Relaxed point defects in WN (Pm-3m)

Each is one defect in a periodic cell, named by the atoms that it adds and removes. Nearby atoms may have rearranged, and its site needn't be the most stable one. Unless it was free, the lattice is the bulk crystal's, which may come from another functional.

Cu in place of one W atom (CuN36W35), relaxed in r2SCAN:
72
Lattice="4.1006 8.2012 4.1006 4.1006 4.1006 -8.2012 -8.2012 4.1006 4.1006" pbc="T T T"
W 0.051 6.145 -6.155
Cu 4.101 6.151 -6.151
W 2.119 4.063 -6.148
N 2.077 4.103 -4.1
W -2.046 6.155 -4.109
N 0.008 6.156 -4.113
W 2.108 6.154 -4.067
N 4.098 6.153 -4.066
N -2.066 8.197 -4.103
N 2.066 8.206 -4.098
W 2.046 10.247 -4.092
N 4.1 10.276 -4.095
W 6.151 10.252 -4.101
N 0.003 4.109 -2.075
W 2.05 4.101 -2.05
W 0.004 6.18 -2.079
N -4.098 8.164 -2.054
W -2.106 8.166 -2.055
N -0.011 8.212 -2.058
W 2.044 8.204 -2.059
N -0.011 12.294 -2.053
W 2.05 12.302 -2.05
W -2.029 4.086 -2.044
N 4.097 8.213 -2.03
W -0.051 10.258 -2.046
W 4.11 10.284 -2.049
N 4.112 12.31 -2.048
N 0.003 2.048 -0.035
W -1.981 2.053 -0.038
N -2.026 4.102 0.001
N 2.024 4.099 -0.001
N -4.094 6.128 0.01
W 2.023 6.145 0.007
W -6.123 6.157 -0.007
W -2.05 6.151 0
N -0.006 6.174 -0.01
N -2.075 8.2 -0.001
N 2.041 8.204 -0.003
W -2.119 10.249 0.038
N -0.014 10.252 -0.002
W 2.029 10.252 -0.01
N 4.105 10.257 -0.017
N -2.074 12.302 0
N 2.051 12.304 -0.004
N 0 14.328 -0.005
W 1.982 4.138 2.048
W -2.072 8.215 2.044
N 4.105 8.19 2.03
W 4.102 10.245 1.995
W -2.067 12.292 2.046
N 0.003 12.286 2.049
W 0.003 14.303 2.045
W -6.144 4.098 2.059
N -4.089 4.09 2.058
W -1.995 4.136 2.055
N -0.003 4.138 2.054
W -4.104 6.122 2.079
W -0.003 6.2 2.056
N -4.103 8.193 2.075
N -0.003 8.217 2.052
W 2.067 8.211 2.055
W -4.102 10.258 2.106
W 0 10.252 2.05
W -6.209 6.147 4.067
N -4.108 6.146 4.113
N -2.051 8.199 4.104
N 2.074 8.201 4.101
N -4.105 10.246 4.117
W -2.029 10.251 4.111
N 0.014 10.251 4.103
N -2.041 12.3 4.104
W -4.11 10.219 6.15

Cu in place of one N atom (CuN35W36), relaxed in r2SCAN:
72
Lattice="4.1006 8.2012 4.1006 4.1006 4.1006 -8.2012 -8.2012 4.1006 4.1006" pbc="T T T"
W 4.115 6.157 -6.143
W 6.135 8.198 -6.124
W 2.03 2.09 -4.094
N 2.04 4.112 -4.113
N -0.016 6.152 -4.1
W 2.046 6.161 -4.109
N 4.09 6.159 -4.099
Cu -0.852 8.206 -4.095
N 2.042 8.205 -4.093
N 4.093 10.256 -4.1
W 6.133 10.27 -4.087
W 0.022 2.056 -2.055
N -0.013 4.104 -2.052
W 2.045 4.102 -2.08
N -4.113 8.203 -2.053
W 4.093 10.249 -2.051
N -0.013 12.303 -2.051
W 2.037 12.305 -2.072
N 4.089 12.302 -2.052
W 6.132 12.314 -2.064
W -2.072 4.107 -2.014
W -4.079 6.148 -2.048
W -0.038 6.142 -2.034
W 4.085 6.156 -2.049
N -0.012 8.203 -2.047
W 2.059 8.2 -2.047
N 4.092 8.204 -2.05
W -0.041 10.262 -2.037
W -2.126 8.197 -1.889
N -0.012 2.047 0.001
N -2.059 4.091 0.012
N 2.05 4.152 -0.003
N -4.114 6.15 0.002
W -2.058 6.118 -0.001
N -0.01 6.152 0.003
W 2.04 6.183 -0.003
N 2.043 8.203 0.003
W 2.038 10.222 0
W -2.057 10.287 0
N -0.011 10.253 0.002
N 4.085 10.259 -0.002
N -2.056 12.316 -0.003
N 2.049 12.254 0.006
W 1.982 14.193 0.002
N -0.012 14.362 0.001
N -2.051 8.203 0.05
N -4.117 4.101 2.05
W -4.139 6.166 2.042
N -4.111 8.205 2.048
W -2.06 12.308 2.034
W -2.051 4.095 2.061
N -0.012 4.105 2.056
W -0.009 6.158 2.051
W -2.063 8.195 2.069
N -0.011 8.203 2.053
W 2.029 8.207 2.052
N 4.087 8.204 2.056
W -0.001 10.249 2.051
N -0.015 12.301 2.057
W -2.046 6.14 4.089
N -4.114 6.153 4.103
W -6.225 6.314 4.099
N -2.063 8.193 4.106
N 2.054 8.202 4.095
N -4.114 10.249 4.102
W -2.07 10.22 4.101
N -0.012 10.248 4.101
W 2.036 10.239 4.113
N -2.05 12.304 4.054
W -2.12 12.308 5.991
W -0.027 10.239 6.135
W -4.077 10.254 6.151
